Relaxed crystal structures

HgP (R-3m), relaxed in rev-vdW-DF2:
{"group": "R-3m", "cell": {"a": 3.299, "c": 30.123}, "sites": [["Hg", "6c", 0, 0, 0.1176], ["P", "6c", 0, 0, 0.3127]]}

HgP (C2/m), relaxed in rev-vdW-DF2:
{"group": "C2/m", "cell": {"a": 8.918, "b": 7.312, "c": 4.434, "beta": 138.27}, "sites": [["Hg", "4e", 0.25, 0.25, 0], ["P", "4i", 0.1887, 0, 0.2802]]}

HgP (C2/m), relaxed in r2SCAN+rVV10:
{"group": "C2/m", "cell": {"a": 8.827, "b": 7.263, "c": 4.444, "beta": 138.39}, "sites": [["Hg", "4e", 0.25, 0.25, 0], ["P", "4i", 0.1895, 0, 0.2742]]}

Al2O3 (R-3c), relaxed in rev-vdW-DF2:
{"group": "R-3c", "cell": {"a": 4.792, "c": 13.059}, "sites": [["Al", "12c", 0, 0, 0.1477], ["O", "18e", 0.306, 0, 0.25]]}
